Relaxed structures: amorphous Zr52Al48 oxide

A learned potential made each cell by melting and quenching, and DFT then relaxed it at 0 K.

A cell of the glass, with its volume free (Al18O65Zr19), relaxed in r2SCAN+rVV10:
102
Lattice="10.6685 0 0 0 10.6685 0 0 0 10.6685" pbc="T T T"
Zr 9.26 6.786 0.113
Al 7.061 3.468 0.162
Al 9.206 1.421 0.273
O 0.334 1.842 0.393
O 3.121 3.5 0.529
O 0.176 4.987 0.475
O 2.206 9.211 0.475
Al 1.383 6.227 0.556
O 7.488 7.429 0.802
O 8.572 2.986 0.887
Zr 4.301 5.098 0.959
Al 5.973 8.29 1.038
O 3.953 0.281 1.168
O 6.298 4.651 1.235
Zr 2.289 1.64 1.269
O 0.28 7.378 1.44
O 2.823 6.4 1.502
O 9.081 0.411 1.896
O 6.247 9.813 1.898
Zr 10.119 3.837 1.993
O 8.892 5.66 1.96
O 5.267 6.931 2.026
O 1.294 0.199 2.409
Zr 1.703 8.86 2.455
Al 4.953 0.565 2.643
Al 7.536 0.027 2.684
O 1.296 3.038 2.657
Zr 6.983 6.042 2.735
O 6.55 1.491 2.958
O 3.618 1.802 3.042
O 4.001 4.673 3.028
Al 10.358 0.099 3.128
O 10.411 9.033 3.305
O 8.909 2.807 3.403
Zr 10.109 6.851 3.414
O 3.49 8.687 3.435
Zr 3.777 6.655 3.74
O 8.134 7.421 3.747
O 10.385 4.902 3.843
O 1.512 7.187 3.822
Zr 2.864 3.329 4.036
Al 7.186 2.743 4.123
O 7.049 4.533 4.225
O 4.994 10.477 4.287
O 7.76 10.15 4.393
O 5.632 6.583 4.555
O 10.485 0.869 4.696
Zr 10.035 2.897 5.083
O 5.636 2.308 5.221
O 1.859 9.715 5.214
Al 3.662 9.693 5.174
O 1.245 3.459 5.421
O 2.88 5.8 5.39
O 10.102 7.462 5.548
O 8.018 2.076 5.627
Al 6.556 5.554 5.627
Zr 8.182 8.504 5.582
Zr 6.362 0.448 5.75
Zr 1.688 7.497 5.895
O 3.518 3.561 5.985
O 3.708 8.175 6.232
O 7.77 6.611 6.351
O 9.174 4.257 6.536
Zr 0.481 10.609 6.494
Al 2.101 4.453 6.645
Al 4.97 3.02 6.653
O 6.536 9.171 6.679
O 4.379 10.656 6.651
O 6.017 4.445 6.912
O 10.216 1.926 7.043
O 0.991 5.833 7
Zr 9.66 6.059 7.134
O 9.121 9.725 7.058
O 1.942 1.004 7.34
O 0.895 8.649 7.38
Zr 8.275 2.782 7.688
O 6.853 1.327 7.757
Zr 4.924 8.635 7.907
Al 3.553 0.665 8.142
O 4.401 2.332 8.159
O 5.675 6.862 8.187
O 1.988 3.691 8.353
Al 5.923 5.193 8.56
Zr 0.731 2.033 8.844
O 3.046 9.552 8.762
Al 9.177 9.923 8.846
O 0.123 0.004 8.887
O 9.089 6.039 8.986
O 7.22 4.131 9.168
O 5.069 10.562 9.19
O 9.35 2.324 9.284
Al 3.438 3.229 9.391
Zr 1.189 8.763 9.385
Al 6.471 0.872 9.458
O 4.52 4.732 9.545
O 1.478 6.866 9.632
O 2.656 1.475 9.755
O 9.731 8.544 9.799
O 8.104 0.179 9.921
O 4.886 8.383 10.37
Al 3.836 9.807 10.458
O 6.129 2.055 10.629

A cell of the glass, with its volume free (Al18O65Zr19), relaxed in r2SCAN+rVV10:
102
Lattice="10.5109 0 0 0 10.5109 0 0 0 10.5109" pbc="T T T"
Zr 7.581 4.567 0.207
Al 5.654 7.55 0.272
O 7.56 10.424 0.347
Zr 3.32 0.058 0.358
O 1.619 6.192 0.385
Al 0.326 4.595 0.522
O 5.23 9.328 0.487
O 5.29 3.717 0.722
Zr 3.466 5.092 0.78
O 6.895 6.395 0.891
O 9.419 3.452 1.042
O 9.893 7.775 0.971
O 2.554 8.706 0.985
O 1.92 3.724 1.108
Zr 8.634 1.456 1.194
Al 6.383 10.072 1.754
O 9.774 0.066 1.918
Al 0.818 6.929 1.974
O 4.929 7.317 2.035
O 6.521 1.404 2.09
O 3.035 0.958 2.248
O 0.142 5.317 2.195
Al 9.352 8.923 2.204
O 7.298 4.4 2.336
Al 3.417 8.132 2.448
O 7.563 8.76 2.456
O 3.937 4.315 2.591
O 2.582 6.565 2.692
Zr 5.735 3.13 2.802
Zr 2.372 2.858 2.921
Zr 6.792 6.693 2.95
Zr 9.262 4.205 3.12
O 0.197 8.185 3.176
O 5.203 9.954 3.157
O 8.657 2.211 3.293
O 0.679 2.429 3.74
O 8.583 6.203 3.72
O 2.813 9.12 3.775
Al 3.649 0.274 3.924
Al 3.594 5.585 3.915
O 4.137 2.227 4.092
O 5.49 5.427 4.059
O 2.397 4.404 4.481
Al 5.985 9.593 4.724
Al 7.955 1.68 4.793
O 6.544 2.713 4.812
O 6.289 7.866 4.807
O 10.03 4.423 4.9
Zr 0.985 8.934 4.873
O 7.495 10.474 5.091
O 2.233 0.571 5.225
O 1.227 6.717 5.296
O 10.19 10.451 5.322
O 3.874 6.645 5.354
O 4.7 0.1 5.508
Zr 0.589 1.75 5.645
Al 1.092 4.822 5.619
Al 5.661 6.397 5.661
Zr 9.154 6.27 5.77
O 9.459 8.245 5.852
O 7.289 5.49 6.003
Zr 4.951 2.526 6.079
O 9.008 1.993 6.216
Al 8.752 9.808 6.207
Al 2.57 7.072 6.394
O 1.528 3.339 6.633
O 2.151 8.749 6.615
O 4.701 4.195 7.027
O 0.05 5.384 6.95
Zr 3.345 10.335 7.174
O 5.606 6.603 7.432
O 1.016 1.063 7.692
O 3.718 1.828 7.702
O 6.396 1.961 7.658
Al 7.11 5.601 7.769
O 5.072 9.566 7.776
O 8.197 10.174 7.866
O 2.836 6.463 7.99
O 8.532 6.645 7.963
Zr 8.397 2.164 8.21
O 8.472 4.155 8.253
Al 4.432 5.639 8.377
Zr 1.978 2.869 8.55
Al 9.923 5.338 8.548
O 0.297 6.962 8.831
O 6.179 4.872 9.114
O 2.835 9.613 9.079
Zr 6.435 10.009 9.096
Al 0.515 0.446 9.291
Zr 5.302 2.844 9.279
O 0.575 4.099 9.292
O 3.533 4.13 9.34
Zr 1.968 7.757 9.502
O 0.229 9.274 9.467
Zr 9.162 7.911 9.592
O 6.978 8.13 9.576
O 9.607 1.412 9.673
O 4.9 1.028 9.988
O 7.292 2.567 10.038
O 4.296 6.614 10.028
O 1.876 1.345 10.077
O 9.279 5.628 10.263

A cell of the glass, with its volume free (Al18O65Zr19), relaxed in r2SCAN+rVV10:
102
Lattice="10.4876 0 0 0 10.4876 0 0 0 10.4876" pbc="T T T"
O 6.046 6.092 0.017
O 2.807 4.875 0.194
Al 8.829 8.365 0.241
O 8.327 10.317 0.182
O 5.156 3.399 0.489
O 9.588 6.747 0.473
Al 9.864 0.481 0.638
Al 9.136 5.051 0.556
O 2.155 7.625 0.609
O 4.833 8.249 0.899
O 4.384 0.839 1.073
O 10.322 9.202 1.094
O 0.164 4.457 1.16
O 7.348 8.201 1.188
Zr 6.093 9.882 1.195
Al 3.731 4.049 1.53
Al 6.023 7.011 1.519
O 1.841 10.482 1.586
O 7.859 4.821 1.816
Zr 0.757 6.758 1.819
O 6.986 1.266 1.906
O 4.406 5.79 1.867
O 10.018 1.553 2.003
O 2.409 2.739 2.004
Al 0.571 3.062 2.192
Zr 6.594 3.159 2.186
Al 3.076 1.04 2.252
Al 0.629 9.821 2.76
O 1.961 5.581 2.961
O 4.802 3.483 3.087
Al 8.053 5.883 3.247
O 9.569 6.736 3.152
O 6.557 6.79 3.194
Al 3.576 6.271 3.338
O 1.308 8.242 3.302
O 6.342 9.684 3.311
O 3.847 0.19 3.586
Zr 8.224 0.709 3.599
O 9.514 9.635 3.596
O 7.838 2.831 3.694
O 0.065 3.677 3.762
O 4.163 7.826 3.772
O 1.383 0.241 4.14
Al 6.002 8.044 4.436
Al 5.366 0.297 4.515
Zr 2.828 9.146 4.687
Al 4.334 3.527 4.837
O 8.098 5.106 4.788
O 3.624 5.309 4.797
Zr 9.742 7.877 4.887
Al 9.109 3.337 4.952
Zr 1.418 4.715 4.978
O 9.511 1.495 5.053
O 2.631 2.971 5.146
O 7.022 0.707 5.163
O 4.891 1.857 5.345
O 7.741 8.261 5.261
O 0.847 6.605 5.443
O 5.055 9.311 5.497
Al 0.346 0.441 5.558
O 5.925 6.655 5.796
Al 6.818 4.948 6.001
O 0.373 9.177 6.009
O 10.261 4.128 6.143
O 5.262 4.185 6.242
O 3.019 7.866 6.424
O 2.942 10.354 6.368
O 7.828 3.329 6.462
Zr 3.007 1.787 6.757
Zr 4.113 6.1 6.878
O 9.319 6.991 6.911
O 0.917 1.33 6.98
Zr 6.786 1.63 6.955
O 2.367 4.845 6.972
Zr 7.347 7.753 7.238
Zr 1.052 7.455 7.442
O 6.736 9.817 7.439
Zr 4.519 9.442 7.544
O 4.82 1.052 7.627
O 7.272 5.574 7.657
Zr 9.35 4.868 7.765
O 8.604 1.039 8.123
O 5.254 7.629 8.124
Al 10.328 1.607 8.354
O 0.381 5.828 8.619
O 2.707 6.819 8.622
O 2.982 2.552 8.729
O 0.14 3.323 8.669
O 4.464 5.096 8.668
O 6.285 2.593 8.817
O 0.604 8.766 8.815
Zr 1.922 4.416 8.892
O 8.208 8.441 9.025
Al 7.682 10.183 8.98
O 3.372 10.071 9.192
Zr 6.304 4.546 9.285
O 8.377 4.401 9.64
O 6.042 0.04 9.733
Zr 4.644 1.604 9.672
O 0.44 0.789 9.803
Zr 3.924 6.662 10.214
Zr 1.767 9.502 10.203

A cell of the glass, with its volume free (Al18O65Zr19), relaxed in r2SCAN+rVV10:
102
Lattice="10.668 0 0 0 10.668 0 0 0 10.668" pbc="T T T"
O 0.252 0.51 0.014
O 3.946 2.917 0.017
Al 2.182 3.446 0.24
O 3.142 5.055 0.549
Al 7.861 7.322 0.489
Zr 9.236 1.796 0.731
Zr 6.686 9.946 0.676
O 2.883 0.374 0.8
O 0.562 6.958 0.986
Al 4.102 1.577 1.092
O 9.432 3.77 1.105
O 8.912 8.836 1.09
Al 3.326 9.315 1.117
O 5.724 0.983 1.156
O 3.054 7.521 1.215
Al 10.308 5.373 1.266
O 8.616 6.04 1.45
Al 1.251 0.546 1.569
O 5.653 5.156 1.597
O 6.563 8.074 1.613
O 1.281 9.324 1.583
O 1.492 2.547 1.692
Zr 7.562 4.295 2.003
O 7.809 2.216 2.093
O 9.981 0.51 2.3
Zr 3.839 5.905 2.4
Al 1.335 7.724 2.429
O 4.091 9.614 2.725
O 7.276 10.299 2.724
O 4.19 1.803 2.899
O 0.325 5.034 2.902
Zr 9.007 9.109 3.099
Zr 6.226 1.468 3.166
O 1.556 0.469 3.383
O 3.143 4.399 3.422
O 10.453 7.681 3.468
Zr 5.838 8.805 3.482
Zr 1.475 3.475 3.669
O 4.884 7.015 3.674
O 2.39 7.1 3.709
O 6.469 3.354 3.845
Al 10.587 0.75 3.931
O 8.512 4.921 3.887
O 7.724 8.046 4.225
Zr 3.399 0.505 4.285
O 10.265 2.332 4.533
O 5.57 0.032 4.575
Zr 10.102 6.008 4.606
O 9.789 10.102 4.746
Al 3.648 7.528 4.95
O 2.307 2.164 5.056
Al 7.344 4.285 5.058
O 0.988 4.967 5.441
O 3.128 9.282 5.358
O 5.481 8.358 5.546
O 6.332 5.598 5.587
Al 7.118 7.379 5.8
Al 9.582 2.35 6.148
O 8.784 6.47 6.176
O 4.082 0.863 6.294
O 8.143 3.335 6.312
O 3.642 6.236 6.263
Al 4.877 9.905 6.396
Al 9.863 9.587 6.515
O 0.691 8.743 6.619
Al 2.82 2.012 6.749
Al 2.288 5.106 6.682
O 9.432 0.72 6.93
Al 5.233 5.661 6.973
O 8.329 8.778 6.99
Al 2.202 9.464 6.989
O 0.223 2.843 7.221
O 3.102 3.661 7.173
O 1.83 0.548 7.425
O 6.3 7.065 7.508
O 3.731 9.001 7.723
O 6.008 9.865 7.735
O 6.968 1.579 8.058
O 5.738 4.457 8.187
O 1.444 5.651 8.184
Zr 8.251 6.881 8.306
Zr 7.812 10.493 8.341
O 8.911 4.949 8.479
Zr 0.288 1.12 8.638
Zr 7.467 3.347 8.57
Zr 0.103 4.177 8.747
O 9.97 9.91 8.736
Zr 5.2 8.279 8.947
O 9.399 2.471 9.335
O 4.117 6.48 9.284
O 1.432 2.653 9.482
O 1.674 8.411 9.589
O 7.202 8.825 9.632
O 9.41 7.357 9.8
O 6.817 6.405 9.96
Zr 2.125 6.532 10.067
Zr 5.18 4.807 10.262
O 8.01 0.503 10.384
O 6.893 3.645 10.509
Zr 10.627 8.934 10.465
O 0.797 4.792 10.596
O 4.756 9.311 10.638

A cell of the glass, with its volume free (Al18O65Zr19), relaxed in r2SCAN+rVV10:
102
Lattice="10.5206 0 0 0 10.5206 0 0 0 10.5206" pbc="T T T"
O 10.01 0.627 0.141
O 5.803 5.408 0.059
O 7.877 7.123 0.167
Al 0.832 1.695 0.316
Al 3.329 7.722 0.431
O 3.448 3.646 0.532
Zr 1.366 4.531 0.704
Al 2.714 10.313 0.716
O 4.365 0.543 0.819
Zr 8.038 5.141 0.76
O 10.017 5.597 0.79
O 10.357 8.471 0.805
O 2.018 6.644 0.89
O 5.118 7.784 1.06
O 8.002 10.12 1.245
O 7.51 3.31 1.456
Zr 5.993 9.988 1.498
O 1.109 2.73 1.717
O 1.329 0.217 1.835
Al 9.953 10.088 1.766
Zr 5.355 3.749 1.9
O 3.12 8.918 1.892
Zr 0.4 7.04 2.247
O 6.715 5.625 2.394
O 6.071 1.419 2.498
O 1.289 5.128 2.666
O 4.129 5.339 2.697
O 9.651 1.13 2.795
Zr 5.247 7.025 2.929
Al 0.856 1.616 3.091
O 3.954 2.826 3.212
O 6.239 8.917 3.198
O 10.052 9.001 3.2
Zr 7.964 2.152 3.258
O 9.019 6.625 3.41
O 9.129 3.966 3.602
O 1.641 7.473 3.779
Zr 2.581 9.398 3.82
Zr 2.648 4.366 3.925
O 6.411 3.533 3.986
Al 5.027 1.687 4.152
O 4.276 0.006 4.275
O 1.21 2.928 4.299
Zr 7.676 5.202 4.265
Al 9.074 8.128 4.316
O 1.352 0.447 4.379
O 4.154 7.897 4.49
O 6.63 0.9 4.847
O 6.15 6.507 4.942
O 8.877 2.226 5.211
Zr 5.839 9.448 5.232
O 1.15 5.354 5.307
O 7.78 8.687 5.348
Zr 10.314 3.828 5.444
Al 1.246 7.192 5.513
O 3.903 4.826 5.554
O 1.948 8.915 5.737
O 4.402 2.18 5.835
O 10.058 7.665 5.769
O 8.463 5.048 6.124
Zr 4.623 6.63 6.214
Zr 0.725 0.253 6.295
O 9.242 0.015 6.604
Zr 7.725 1.44 6.58
Al 4.883 3.727 6.705
O 0.576 2.265 6.873
O 4.581 8.533 7.002
O 6.654 10.184 7.138
O 2.524 0.343 7.237
O 2.066 6.891 7.181
Zr 8.927 8.625 7.224
Al 3.643 1.627 7.333
O 6.396 2.91 7.353
O 10.336 4.634 7.625
O 5.244 5.315 7.665
O 0.558 9.252 7.787
Al 8.608 5.559 7.857
O 7.505 7.061 7.902
Zr 2.568 8.887 7.887
O 3.644 3.264 8.018
O 8.719 2.358 8.199
Al 0.963 5.897 8.179
Al 10.33 2.979 8.294
O 9.963 6.841 8.627
O 4.541 0.906 8.658
Al 5.967 10.492 8.712
Al 7.085 2.909 9.046
O 8.722 9.214 9.183
O 7.957 4.56 9.253
O 2.029 5.136 9.3
Zr 4.113 4.791 9.421
O 4.047 6.928 9.413
O 7.125 1.077 9.503
Zr 6.135 7.217 9.57
O 0.376 3.126 9.897
O 2.704 9.08 9.92
O 6.016 9.234 9.879
Al 8.463 0.143 10.125
O 2.354 1.236 10.133
O 5.52 3.009 10.069
Al 9.389 7.806 10.06
Al 4.048 1.892 10.161
